Relaxed surfaces of LaAl3O6 (C2/c)

Miller indices refer to the conventional cell with roughly a = 10.9 Å, b = 9.0 Å, c = 6.3 Å, beta = 119.1°. A slab's termination, or an adsorbate's site, needn't be the most stable one. Unless it was free, the lattice is the bulk crystal's, which may come from another functional.

A (10-1) slab (24 Al, 8 La and 48 O atoms), relaxed in r2SCAN:
80
Lattice="8.8872 0 0 0 9.4828 0 0 0 27.6745" pbc="T T F"
O 6.919 3.528 7.895
O 6.412 8.269 7.895
O 8.624 0.851 8.19
O 4.707 5.592 8.19
Al 7.908 2.396 8.696
Al 5.423 7.137 8.696
Al 6.014 4.602 8.849
Al 7.317 9.343 8.849
La 1.994 0.161 9.23
La 2.45 4.902 9.23
O 0.305 3.266 9.496
O 4.139 8.007 9.496
O 3.529 1.662 9.579
O 0.915 6.403 9.579
O 6.588 1.315 9.748
O 6.742 6.056 9.748
O 5.401 3.754 10.272
O 7.93 8.495 10.272
Al 5.026 2.047 10.388
Al 8.305 6.789 10.388
O 0.633 1.161 11.233
Al 0.622 2.929 11.178
O 3.811 5.902 11.233
Al 3.822 7.67 11.178
O 2.114 3.821 11.271
O 2.33 8.563 11.271
La 7.11 0.195 12.193
O 5.16 1.782 12.192
La 6.221 4.936 12.193
O 8.171 6.523 12.192
Al 1.551 0.174 12.337
Al 2.893 4.915 12.337
O 8.41 3.478 12.413
O 4.921 8.22 12.413
O 2.497 1.221 13.312
O 1.946 5.963 13.312
O 3.833 3.939 13.43
O 0.61 8.681 13.43
Al 3.955 2.176 13.491
Al 0.488 6.918 13.491
O 8.277 1.457 14.245
Al 8.399 3.22 14.183
O 5.054 6.198 14.245
Al 4.932 7.961 14.183
O 6.941 4.175 14.362
O 6.39 8.916 14.362
Al 7.337 0.481 15.337
O 3.966 1.918 15.262
Al 5.994 5.223 15.337
O 0.477 6.659 15.262
La 1.777 0.46 15.481
O 0.716 3.615 15.482
La 2.667 5.201 15.481
O 3.728 8.356 15.482
O 6.557 1.575 16.404
O 5.077 4.235 16.441
O 6.774 6.316 16.404
O 8.254 8.977 16.441
Al 5.065 2.467 16.496
Al 8.266 7.209 16.496
Al 0.582 3.349 17.287
Al 3.861 8.09 17.287
O 0.957 1.642 17.402
O 3.486 6.384 17.402
O 2.145 4.081 17.926
O 2.299 8.823 17.926
O 7.972 3.734 18.095
O 5.359 8.476 18.095
O 4.748 2.131 18.179
O 8.582 6.872 18.179
La 6.894 0.494 18.444
La 6.437 5.235 18.444
Al 1.57 0.794 18.826
Al 2.874 5.536 18.826
Al 3.464 3 18.979
Al 0.979 7.742 18.979
O 4.181 4.545 19.485
O 0.263 9.287 19.485
O 2.475 1.868 19.78
O 1.968 6.61 19.78
